Relaxed structures: P43212 ZnP2(001) on Fm-3m Rb2SnCl6(111)

5 cells of ZnP2(001) on 3 of Rb2SnCl6(111), with [110] along [10-1]; the film is strained by +3.4% and −0.5% in the plane and −1.0% along its normal. The learned potential PET-MAD placed the film on the substrate, for up to three pairs of terminations. DFT then relaxed up to 6 Å on each side of the interface, with the rest of the substrate held and the rest of the film rigid, and the same atoms of each slab alone.

The interface (72 Cl, 80 P, 24 Rb, 12 Sn and 40 Zn atoms), relaxed in r2SCAN+rVV10:
228
Lattice="7.087 0 0 -3.5435 18.4127 0 0 0 53.76" pbc="T T F"
Cl 1.737 1.01 7.164
Cl 5.344 1.005 7.169
Cl 3.543 4.129 7.162
Cl 1.801 7.142 7.169
Cl 5.28 7.147 7.164
Cl -0.001 10.267 7.162
Cl -1.743 13.28 7.169
Cl 1.737 13.285 7.164
Cl 3.543 16.404 7.162
Rb 0 4.092 7.331
Rb 3.543 10.229 7.331
Rb 0 16.367 7.331
Sn 0.002 0 8.543
Sn 3.545 6.137 8.543
Sn 0.002 12.275 8.543
Cl -0.003 1.983 9.993
Cl 1.827 5.145 9.99
Cl 5.261 5.146 9.993
Cl 3.541 8.121 9.993
Cl -1.716 11.283 9.99
Cl 1.717 11.283 9.993
Cl -0.003 14.258 9.993
Cl -1.826 17.421 9.993
Cl 1.827 17.42 9.99
Rb 3.544 2.048 10.063
Rb 0 8.186 10.063
Rb 3.544 14.323 10.063
Rb 0 0 12.935
Rb 3.543 6.138 12.935
Rb 0 12.275 12.935
Cl 3.543 0.051 12.972
Cl 1.816 3.043 12.972
Cl 5.271 3.043 12.972
Cl 0 6.189 12.972
Cl -1.728 9.181 12.972
Cl 1.728 9.181 12.972
Cl 3.543 12.326 12.972
Cl -1.816 15.318 12.972
Cl 1.816 15.318 12.972
Sn 3.543 2.046 14.382
Sn 0 8.183 14.382
Sn 3.543 14.321 14.382
Cl 1.816 1.048 15.793
Cl 5.271 1.048 15.793
Cl 3.543 4.041 15.793
Rb 0 4.092 15.829
Cl 1.728 7.186 15.793
Cl 5.359 7.186 15.793
Cl 0 10.178 15.793
Rb 3.543 10.229 15.829
Cl -1.816 13.323 15.793
Cl 1.816 13.323 15.793
Cl 3.543 16.316 15.793
Rb 0 16.367 15.829
Rb 3.543 2.046 18.722
Rb 0 8.183 18.722
Rb 3.543 14.321 18.722
Cl 0 2.097 18.758
Cl 1.728 5.089 18.758
Cl 5.359 5.089 18.758
Cl 3.543 8.234 18.758
Cl -1.816 11.227 18.758
Cl 1.816 11.227 18.758
Cl 0 14.372 18.758
Cl -1.728 17.364 18.758
Cl 1.728 17.364 18.758
Sn 0 4.092 20.169
Sn 3.543 10.229 20.169
Sn 0 16.367 20.169
Rb 0 0 21.615
Cl 1.728 3.094 21.579
Cl 5.359 3.094 21.579
Cl 0 6.087 21.579
Rb 3.543 6.138 21.615
Cl 1.816 9.232 21.579
Cl 5.271 9.232 21.579
Cl 3.544 12.224 21.579
Rb 0 12.275 21.615
Cl -1.728 15.369 21.579
Cl 1.728 15.369 21.579
Cl 0 18.362 21.579
Rb 3.563 10.17 24.37
Cl 1.611 13.302 24.36
Cl 5.418 0.978 24.534
Rb -0.055 4.066 24.499
Cl 1.862 7.203 24.526
Rb 0.033 16.384 24.507
Cl 1.773 1.03 24.644
Cl 3.533 4.176 24.601
Cl 3.688 16.442 24.568
Cl -0.088 10.248 24.655
Cl 5.252 7.137 24.752
Cl -1.806 13.116 24.817
Sn 0.026 0.011 26.032
Sn 0.15 12.262 26.03
Sn 3.442 6.133 26.075
Cl 2.127 11.303 27.029
Cl 1.539 5.177 27.233
Cl 1.78 17.306 27.239
Rb 0.009 8.17 27.282
Rb 3.637 14.367 27.273
Cl -0.069 2.041 27.387
Rb 3.53 2.081 27.366
Cl 0.232 14.265 27.366
Cl -1.815 17.47 27.509
Cl 5.069 5.1 27.569
Cl 3.347 8.113 27.554
Cl -1.26 11.246 27.887
P 5.577 0.257 30.305
P 2.064 3.873 30.276
P -1.451 7.604 30.303
P 2.073 11.305 30.297
P -1.548 14.988 30.3
Zn -0.303 11.281 30.396
Zn 3.304 7.586 30.505
Zn -0.25 3.882 30.644
Zn 3.27 0.179 30.731
Zn 3.252 14.942 30.816
P 2.398 5.647 31.516
P 5.884 1.975 31.606
P -1.101 5.847 31.64
P -1.134 9.359 31.556
P 2.432 9.512 31.598
P 2.32 12.99 31.647
P -1.16 13.173 31.582
P -1.235 16.682 31.63
P 2.394 2.158 31.681
P 2.348 16.918 31.69
P 0.676 6.259 32.82
P 4.194 9.924 32.813
P 4.157 2.599 32.871
P 0.556 13.6 32.851
P -2.971 17.323 32.882
Zn 0.603 1.331 33.007
Zn 4.179 5.031 32.964
Zn 0.664 8.696 32.959
Zn 4.177 12.343 32.981
Zn 0.571 16.017 33.014
Zn 4.033 1.325 34.837
Zn 0.497 5.021 34.819
Zn 4.037 8.696 34.819
Zn 0.48 12.358 34.838
Zn -3.06 16.043 34.845
P 0.489 2.593 34.973
P 4.033 6.268 34.962
P 0.494 9.937 34.959
P 4.038 13.62 34.959
P 0.488 17.312 34.969
P 5.828 2.025 36.213
P 2.231 2.1 36.175
P 2.284 5.708 36.213
P 5.774 5.782 36.175
P -1.259 9.39 36.213
P 2.231 9.465 36.175
P -1.313 13.147 36.175
P 2.284 13.073 36.213
P -1.259 16.755 36.213
P 2.231 16.83 36.175
P 6.306 0.235 37.369
P 2.762 3.918 37.369
P -0.781 7.601 37.369
P 2.762 11.283 37.369
P -0.781 14.966 37.369
Zn 1.591 0.219 37.528
Zn 5.135 3.902 37.528
Zn 1.591 7.584 37.528
Zn -1.952 11.267 37.528
Zn 1.592 14.95 37.528
Zn 5.148 0.34 39.393
Zn 1.605 4.022 39.393
Zn 5.148 7.705 39.393
Zn 1.605 11.387 39.393
Zn -1.939 15.07 39.393
P 2.776 0.311 39.542
P -0.767 3.993 39.542
P 2.776 7.676 39.542
P -0.767 11.358 39.542
P 2.776 15.041 39.542
P 2.232 2.132 40.729
P 5.838 2.222 40.708
P 5.776 5.815 40.729
P 2.295 5.904 40.708
P 2.232 9.497 40.729
P -1.249 9.587 40.708
P -1.312 13.18 40.729
P 2.295 13.269 40.708
P 2.232 16.863 40.729
P -1.249 16.952 40.708
P 0.502 1.633 41.936
P 4.046 5.315 41.936
P 0.502 8.998 41.936
P 4.046 12.68 41.936
P 0.502 16.363 41.936
Zn 4.034 2.885 42.082
Zn 0.491 6.568 42.082
Zn 4.034 10.25 42.082
Zn 0.491 13.933 42.082
Zn -3.053 17.615 42.082
Zn 0.614 2.891 43.91
Zn 4.157 6.573 43.91
Zn 0.614 10.256 43.91
Zn 4.157 13.938 43.91
Zn 0.614 17.621 43.91
P 4.152 1.619 44.046
P 0.609 5.302 44.046
P 4.152 8.985 44.046
P 0.609 12.667 44.046
P -2.935 16.35 44.046
P 2.398 2.061 45.245
P 5.941 5.743 45.245
P 2.398 9.426 45.245
P -1.146 13.108 45.245
P 2.398 16.791 45.245
P 5.884 2.265 45.306
P 2.341 5.948 45.306
P -1.203 9.63 45.306
P 2.341 13.313 45.306
P -1.203 16.995 45.306
Zn 6.837 0.338 46.2
Zn 3.294 4.021 46.2
Zn -0.249 7.703 46.2
Zn 3.294 11.386 46.2
Zn -0.25 15.068 46.2
P 2.042 0.306 46.619
P 5.585 3.988 46.619
P 2.042 7.671 46.619
P -1.502 11.353 46.619
P 2.042 15.036 46.619

The strained slab of P43212 ZnP2(001) alone (80 P and 40 Zn atoms), relaxed in r2SCAN+rVV10:
120
Lattice="7.087 0 0 -3.5435 18.4127 0 0 0 30.24" pbc="T T F"
P 5.629 0.24 6.931
P 2.085 3.923 6.931
P -1.458 7.606 6.931
P 2.086 11.288 6.931
P -1.458 14.971 6.931
Zn 3.332 0.203 7.37
Zn -0.212 3.885 7.37
Zn 3.332 7.567 7.37
Zn -0.212 11.25 7.37
Zn 3.331 14.932 7.37
P 5.926 1.951 8.259
P 2.426 2.167 8.306
P 2.382 5.633 8.258
P -1.117 5.849 8.306
P -1.161 9.316 8.259
P 2.426 9.531 8.306
P 2.382 12.998 8.259
P -1.117 13.214 8.306
P -1.162 16.681 8.259
P 2.426 16.897 8.306
P 4.186 2.574 9.515
P 0.642 6.256 9.515
P 4.186 9.939 9.515
P 0.642 13.621 9.515
P -2.902 17.304 9.515
Zn 0.649 1.318 9.654
Zn 4.193 5.001 9.654
Zn 0.65 8.683 9.654
Zn 4.193 12.365 9.654
Zn 0.649 16.048 9.654
Zn 4.066 1.321 11.499
Zn 0.522 5.003 11.499
Zn 4.066 8.686 11.499
Zn 0.522 12.368 11.499
Zn -3.021 16.051 11.499
P 0.526 2.579 11.631
P 4.07 6.261 11.631
P 0.526 9.944 11.631
P 4.07 13.626 11.631
P 0.526 17.309 11.631
P 2.267 2.094 12.84
P 5.811 5.776 12.84
P 2.267 9.459 12.84
P -1.276 13.141 12.84
P 2.267 16.824 12.84
P 5.864 2.019 12.878
P 2.32 5.702 12.878
P -1.223 9.384 12.878
P 2.321 13.067 12.878
P -1.223 16.749 12.878
P 6.342 0.229 14.033
P 2.799 3.912 14.033
P -0.745 7.595 14.033
P 2.799 11.277 14.033
P -0.745 14.96 14.033
Zn 1.628 0.213 14.192
Zn 5.171 3.896 14.192
Zn 1.628 7.578 14.192
Zn -1.916 11.261 14.192
Zn 1.628 14.943 14.192
Zn 5.184 0.334 16.058
Zn 1.641 4.016 16.058
Zn 5.184 7.699 16.058
Zn 1.641 11.381 16.058
Zn -1.903 15.064 16.058
P 2.812 0.305 16.207
P -0.731 3.987 16.207
P 2.812 7.67 16.207
P -0.731 11.352 16.207
P 2.812 15.035 16.207
P 2.268 2.126 17.394
P 5.875 2.216 17.373
P 5.812 5.809 17.394
P 2.331 5.898 17.373
P 2.268 9.491 17.394
P -1.212 9.581 17.373
P -1.275 13.174 17.394
P 2.331 13.263 17.373
P -1.212 16.946 17.373
P 2.268 16.856 17.394
P 0.538 1.627 18.601
P 4.082 5.309 18.601
P 0.538 8.992 18.601
P 4.082 12.674 18.601
P 0.538 16.357 18.601
Zn 4.07 2.879 18.747
Zn 0.527 6.562 18.747
Zn 4.07 10.244 18.747
Zn 0.527 13.927 18.747
Zn -3.017 17.609 18.747
Zn 0.65 2.885 20.575
Zn 4.193 6.567 20.575
Zn 0.65 10.25 20.575
Zn 4.193 13.932 20.575
Zn 0.65 17.615 20.575
P 4.189 1.613 20.711
P 0.645 5.296 20.711
P 4.189 8.979 20.711
P 0.645 12.661 20.711
P -2.898 16.343 20.711
P 2.434 2.055 21.91
P 5.977 5.737 21.91
P 2.434 9.42 21.91
P -1.11 13.102 21.91
P 2.434 16.785 21.91
P 5.92 2.259 21.971
P 2.377 5.942 21.971
P -1.167 9.624 21.971
P 2.377 13.307 21.971
P -1.167 16.989 21.971
Zn 6.874 0.332 22.865
Zn 3.33 4.014 22.865
Zn -0.213 7.697 22.865
Zn 3.33 11.379 22.865
Zn -0.213 15.062 22.865
P 2.078 0.3 23.284
P 5.622 3.982 23.284
P 2.078 7.665 23.284
P -1.466 11.347 23.284
P 2.078 15.03 23.284
